Relaxed structures from a DFT study of HfBr4 adsorbed on diamond(100)-(2×1), with one H on each dimer atom

They can include metastable forms and reference structures, such as a clean host or a free molecule. Learned potentials proposed many of the starting structures, and made any amorphous part.

A slab (Br4C128H32Hf), relaxed in r2SCAN+rVV10 with the first 64 atoms held:
165
Lattice="10.0616 0 0 0 10.0616 0 0 0 29" pbc="T T F"
H 0 0.053 5.001
H 2.515 0.054 5
H 5.031 0.055 5
H 7.546 0.054 5
H 0 2.539 5.028
H 2.516 2.54 5.028
H 5.031 2.541 5.029
H 7.546 2.54 5.028
H 0 5.085 5
H 2.516 5.085 5
H 5.031 5.085 5.001
H 7.546 5.085 5
H 0 7.57 5.028
H 2.517 7.57 5.029
H 5.031 7.57 5.028
H 7.545 7.57 5.029
C 0 0.473 6.012
C 2.515 0.473 6.011
C 5.031 0.474 6.012
C 7.546 0.473 6.011
C 0 2.096 6.029
C 2.515 2.097 6.029
C 5.031 2.097 6.03
C 7.546 2.097 6.029
C 0 5.504 6.012
C 2.515 5.504 6.012
C 5.031 5.504 6.012
C 7.546 5.504 6.012
C 0 7.127 6.03
C 2.516 7.127 6.03
C 5.031 7.127 6.029
C 7.546 7.127 6.03
C 1.258 0.11 6.818
C 3.773 0.11 6.818
C 6.288 0.11 6.818
C 8.804 0.11 6.818
C 1.258 2.446 6.843
C 3.773 2.446 6.844
C 6.289 2.446 6.844
C 8.804 2.446 6.843
C 1.258 5.141 6.818
C 3.773 5.141 6.819
C 6.288 5.141 6.819
C 8.804 5.141 6.818
C 1.258 7.477 6.843
C 3.774 7.477 6.843
C 6.288 7.477 6.843
C 8.804 7.477 6.843
C 1.258 3.808 7.638
C 3.773 3.808 7.638
C 6.289 3.808 7.638
C 8.804 3.808 7.638
C 1.258 8.839 7.638
C 3.773 8.839 7.638
C 6.288 8.839 7.638
C 8.804 8.839 7.638
C 1.258 1.258 7.823
C 3.773 1.258 7.823
C 6.288 1.258 7.823
C 8.804 1.258 7.823
C 1.258 6.289 7.823
C 3.773 6.289 7.824
C 6.288 6.289 7.824
C 8.804 6.289 7.823
C 0 3.808 8.563
C 2.515 3.808 8.563
C 5.031 3.808 8.563
C 7.546 3.809 8.563
C 0 8.839 8.563
C 2.516 8.839 8.563
C 5.031 8.839 8.564
C 7.546 8.839 8.563
C 0 1.261 8.675
C 2.515 1.261 8.675
C 5.031 1.261 8.675
C 7.546 1.261 8.675
C 0 6.292 8.674
C 2.515 6.292 8.675
C 5.031 6.292 8.675
C 7.546 6.292 8.675
C 0 2.556 9.456
C 2.515 2.556 9.457
C 5.031 2.556 9.457
C 7.546 2.555 9.457
C 0 7.587 9.456
C 2.515 7.587 9.456
C 5.031 7.587 9.457
C 7.546 7.587 9.457
C 0 0.008 9.568
C 2.515 0.008 9.569
C 5.031 0.008 9.569
C 7.546 0.008 9.569
C 0 5.039 9.568
C 2.515 5.039 9.569
C 5.031 5.039 9.569
C 7.546 5.039 9.569
C 1.258 2.558 10.308
C 3.773 2.558 10.308
C 6.288 2.558 10.308
C 8.804 2.558 10.308
C 1.258 7.589 10.307
C 3.773 7.589 10.308
C 6.289 7.589 10.309
C 8.804 7.589 10.308
C 1.258 0.009 10.493
C 3.773 0.009 10.494
C 6.288 0.009 10.494
C 8.804 0.009 10.494
C 1.258 5.039 10.493
C 3.773 5.039 10.494
C 6.289 5.039 10.494
C 8.804 5.039 10.494
C 1.258 1.37 11.288
C 3.773 1.371 11.288
C 6.289 1.37 11.289
C 8.804 1.371 11.288
C 1.258 3.706 11.313
C 3.773 3.706 11.313
C 6.289 3.706 11.314
C 8.804 3.707 11.313
C 1.258 6.402 11.286
C 3.773 6.402 11.289
C 6.289 6.402 11.289
C 8.804 6.402 11.288
C 1.258 8.738 11.312
C 3.773 8.738 11.313
C 6.289 8.738 11.314
C 8.804 8.738 11.313
C 0 1.72 12.101
C 2.516 1.72 12.101
C 5.03 1.72 12.103
C 7.546 1.72 12.103
C 0 3.343 12.12
C 2.515 3.343 12.12
C 5.031 3.344 12.12
C 7.546 3.344 12.12
C 0.001 6.751 12.099
C 2.514 6.752 12.101
C 5.031 6.752 12.103
C 7.547 6.752 12.103
C 0 8.374 12.118
C 2.514 8.374 12.118
C 5.031 8.375 12.12
C 7.547 8.375 12.12
H 2.518 1.277 13.101
H 5.029 1.278 13.105
H 7.547 1.279 13.105
H 10.06 1.277 13.102
H 0 3.762 13.132
H 2.515 3.761 13.132
H 5.03 3.763 13.132
H 7.547 3.763 13.132
H 0.002 6.306 13.098
H 2.512 6.308 13.102
H 5.031 6.31 13.104
H 7.548 6.311 13.106
H 0 8.795 13.13
H 2.515 8.799 13.128
H 5.03 8.794 13.132
H 7.548 8.794 13.132
Br 1.361 0.487 15.765
Br 3.634 7.249 15.847
Br 9.685 6.951 15.959
Hf 1.562 8.275 16.652
Br 1.625 8.379 19.093

A slab (Br4C128H32Hf), relaxed in r2SCAN+rVV10 with the first 64 atoms held:
165
Lattice="10.0616 0 0 0 10.0616 0 0 0 29" pbc="T T F"
H 0 0.053 5.001
H 2.515 0.054 5
H 5.031 0.055 5
H 7.546 0.054 5
H 0 2.539 5.028
H 2.516 2.54 5.028
H 5.031 2.541 5.029
H 7.546 2.54 5.028
H 0 5.085 5
H 2.516 5.085 5
H 5.031 5.085 5.001
H 7.546 5.085 5
H 0 7.57 5.028
H 2.517 7.57 5.029
H 5.031 7.57 5.028
H 7.545 7.57 5.029
C 0 0.473 6.012
C 2.515 0.473 6.011
C 5.031 0.474 6.012
C 7.546 0.473 6.011
C 0 2.096 6.029
C 2.515 2.097 6.029
C 5.031 2.097 6.03
C 7.546 2.097 6.029
C 0 5.504 6.012
C 2.515 5.504 6.012
C 5.031 5.504 6.012
C 7.546 5.504 6.012
C 0 7.127 6.03
C 2.516 7.127 6.03
C 5.031 7.127 6.029
C 7.546 7.127 6.03
C 1.258 0.11 6.818
C 3.773 0.11 6.818
C 6.288 0.11 6.818
C 8.804 0.11 6.818
C 1.258 2.446 6.843
C 3.773 2.446 6.844
C 6.289 2.446 6.844
C 8.804 2.446 6.843
C 1.258 5.141 6.818
C 3.773 5.141 6.819
C 6.288 5.141 6.819
C 8.804 5.141 6.818
C 1.258 7.477 6.843
C 3.774 7.477 6.843
C 6.288 7.477 6.843
C 8.804 7.477 6.843
C 1.258 3.808 7.638
C 3.773 3.808 7.638
C 6.289 3.808 7.638
C 8.804 3.808 7.638
C 1.258 8.839 7.638
C 3.773 8.839 7.638
C 6.288 8.839 7.638
C 8.804 8.839 7.638
C 1.258 1.258 7.823
C 3.773 1.258 7.823
C 6.288 1.258 7.823
C 8.804 1.258 7.823
C 1.258 6.289 7.823
C 3.773 6.289 7.824
C 6.288 6.289 7.824
C 8.804 6.289 7.823
C 0 3.808 8.563
C 2.515 3.809 8.563
C 5.031 3.809 8.563
C 7.546 3.809 8.563
C 0 8.839 8.563
C 2.515 8.839 8.563
C 5.031 8.839 8.563
C 7.546 8.839 8.563
C 0 1.261 8.675
C 2.515 1.261 8.675
C 5.031 1.261 8.675
C 7.546 1.261 8.675
C 0 6.292 8.675
C 2.515 6.292 8.675
C 5.031 6.292 8.676
C 7.546 6.292 8.675
C 0 2.555 9.456
C 2.515 2.556 9.456
C 5.031 2.556 9.456
C 7.546 2.556 9.456
C 0 7.587 9.457
C 2.515 7.587 9.457
C 5.031 7.587 9.457
C 7.546 7.587 9.457
C 0 0.008 9.569
C 2.515 0.008 9.568
C 5.031 0.008 9.569
C 7.546 0.008 9.569
C 0 5.039 9.569
C 2.515 5.039 9.569
C 5.031 5.039 9.569
C 7.546 5.039 9.569
C 1.258 2.558 10.307
C 3.772 2.558 10.307
C 6.289 2.558 10.307
C 8.804 2.558 10.307
C 1.258 7.589 10.309
C 3.773 7.589 10.309
C 6.288 7.589 10.309
C 8.804 7.589 10.309
C 1.258 0.009 10.494
C 3.773 0.009 10.494
C 6.289 0.009 10.494
C 8.804 0.009 10.494
C 1.258 5.04 10.494
C 3.773 5.04 10.494
C 6.288 5.04 10.494
C 8.804 5.04 10.494
C 1.258 1.371 11.289
C 3.773 1.371 11.287
C 6.288 1.371 11.288
C 8.804 1.371 11.289
C 1.258 3.707 11.312
C 3.773 3.707 11.313
C 6.288 3.707 11.313
C 8.804 3.707 11.312
C 1.258 6.401 11.29
C 3.773 6.402 11.289
C 6.288 6.402 11.289
C 8.804 6.402 11.289
C 1.258 8.738 11.314
C 3.773 8.738 11.314
C 6.289 8.738 11.314
C 8.804 8.738 11.314
C 0 1.722 12.101
C 2.516 1.721 12.102
C 5.03 1.72 12.099
C 7.546 1.721 12.102
C 0.001 3.344 12.118
C 2.515 3.344 12.12
C 5.03 3.342 12.119
C 7.546 3.344 12.118
C 0 6.752 12.103
C 2.515 6.752 12.103
C 5.031 6.752 12.102
C 7.546 6.752 12.103
C 0 8.375 12.12
C 2.515 8.375 12.12
C 5.031 8.375 12.12
C 7.546 8.375 12.12
H 0 1.279 13.103
H 2.517 1.28 13.105
H 5.028 1.277 13.098
H 7.547 1.277 13.104
H 0.001 3.766 13.127
H 2.515 3.763 13.131
H 5.029 3.761 13.131
H 7.548 3.769 13.128
H -0.001 6.31 13.105
H 2.516 6.311 13.105
H 5.03 6.31 13.104
H 7.547 6.31 13.105
H 0 8.794 13.132
H 2.516 8.794 13.132
H 5.032 8.795 13.132
H 7.545 8.794 13.132
Br 6.234 5.095 15.755
Br 5.631 1.119 15.938
Br 9.354 2.576 15.86
Hf 7.071 2.97 16.641
Br 7.076 3.082 19.083

A slab (Br4C128H32Hf), relaxed in r2SCAN+rVV10 with the first 64 atoms held:
165
Lattice="10.0616 0 0 0 10.0616 0 0 0 29" pbc="T T F"
H 0 0.053 5.001
H 2.515 0.054 5
H 5.031 0.055 5
H 7.546 0.054 5
H 0 2.539 5.028
H 2.516 2.54 5.028
H 5.031 2.541 5.029
H 7.546 2.54 5.028
H 0 5.085 5
H 2.516 5.085 5
H 5.031 5.085 5.001
H 7.546 5.085 5
H 0 7.57 5.028
H 2.517 7.57 5.029
H 5.031 7.57 5.028
H 7.545 7.57 5.029
C 0 0.473 6.012
C 2.515 0.473 6.011
C 5.031 0.474 6.012
C 7.546 0.473 6.011
C 0 2.096 6.029
C 2.515 2.097 6.029
C 5.031 2.097 6.03
C 7.546 2.097 6.029
C 0 5.504 6.012
C 2.515 5.504 6.012
C 5.031 5.504 6.012
C 7.546 5.504 6.012
C 0 7.127 6.03
C 2.516 7.127 6.03
C 5.031 7.127 6.029
C 7.546 7.127 6.03
C 1.258 0.11 6.818
C 3.773 0.11 6.818
C 6.288 0.11 6.818
C 8.804 0.11 6.818
C 1.258 2.446 6.843
C 3.773 2.446 6.844
C 6.289 2.446 6.844
C 8.804 2.446 6.843
C 1.258 5.141 6.818
C 3.773 5.141 6.819
C 6.288 5.141 6.819
C 8.804 5.141 6.818
C 1.258 7.477 6.843
C 3.774 7.477 6.843
C 6.288 7.477 6.843
C 8.804 7.477 6.843
C 1.258 3.808 7.638
C 3.773 3.808 7.638
C 6.289 3.808 7.638
C 8.804 3.808 7.638
C 1.258 8.839 7.638
C 3.773 8.839 7.638
C 6.288 8.839 7.638
C 8.804 8.839 7.638
C 1.258 1.258 7.823
C 3.773 1.258 7.823
C 6.288 1.258 7.823
C 8.804 1.258 7.823
C 1.258 6.289 7.823
C 3.773 6.289 7.824
C 6.288 6.289 7.824
C 8.804 6.289 7.823
C 0 3.809 8.563
C 2.515 3.809 8.564
C 5.031 3.809 8.563
C 7.546 3.809 8.563
C 0 8.84 8.563
C 2.515 8.84 8.563
C 5.03 8.84 8.563
C 7.546 8.84 8.563
C 0 1.261 8.675
C 2.515 1.261 8.675
C 5.031 1.261 8.675
C 7.546 1.261 8.675
C 0 6.292 8.675
C 2.515 6.292 8.675
C 5.031 6.292 8.675
C 7.546 6.292 8.675
C 0 2.556 9.456
C 2.515 2.556 9.457
C 5.031 2.556 9.457
C 7.546 2.556 9.456
C 0 7.587 9.456
C 2.516 7.587 9.457
C 5.031 7.587 9.457
C 7.546 7.587 9.457
C 0 0.009 9.568
C 2.515 0.009 9.569
C 5.031 0.009 9.569
C 7.546 0.009 9.568
C 0 5.039 9.569
C 2.515 5.039 9.569
C 5.031 5.039 9.569
C 7.546 5.039 9.569
C 1.258 2.558 10.309
C 3.773 2.558 10.309
C 6.288 2.559 10.308
C 8.804 2.559 10.308
C 1.258 7.589 10.308
C 3.773 7.589 10.309
C 6.288 7.59 10.308
C 8.804 7.589 10.308
C 1.258 0.009 10.494
C 3.773 0.009 10.494
C 6.288 0.009 10.494
C 8.804 0.009 10.494
C 1.258 5.04 10.494
C 3.773 5.04 10.495
C 6.288 5.04 10.494
C 8.804 5.04 10.494
C 1.258 1.371 11.29
C 3.773 1.371 11.29
C 6.288 1.371 11.288
C 8.804 1.371 11.288
C 1.258 3.707 11.314
C 3.773 3.707 11.314
C 6.288 3.707 11.313
C 8.804 3.707 11.313
C 1.258 6.402 11.288
C 3.773 6.402 11.29
C 6.288 6.402 11.289
C 8.804 6.402 11.289
C 1.258 8.738 11.313
C 3.773 8.738 11.313
C 6.288 8.738 11.313
C 8.804 8.738 11.313
C -0.001 1.721 12.103
C 2.516 1.721 12.103
C 5.031 1.721 12.103
C 7.546 1.721 12.1
C 0 3.344 12.12
C 2.515 3.344 12.12
C 5.031 3.344 12.12
C 7.546 3.344 12.119
C 0.001 6.752 12.101
C 2.515 6.753 12.103
C 5.031 6.753 12.103
C 7.546 6.752 12.102
C 0 8.374 12.118
C 2.515 8.376 12.119
C 5.031 8.376 12.12
C 7.546 8.375 12.119
H 2.516 1.28 13.104
H 5.032 1.28 13.106
H 7.547 1.279 13.1
H 10.06 1.282 13.106
H -0.001 3.764 13.132
H 2.515 3.763 13.132
H 5.031 3.763 13.132
H 7.547 3.761 13.132
H 0.003 6.311 13.102
H 2.514 6.313 13.106
H 5.031 6.312 13.106
H 7.545 6.312 13.104
H 0.001 8.794 13.13
H 2.515 8.795 13.13
H 5.032 8.796 13.132
H 7.545 8.794 13.132
Br 1.33 0.007 15.768
Br 7.418 0.52 15.915
Br 8.945 6.888 15.856
Hf 9.285 9.178 16.645
Br 9.381 9.176 19.088
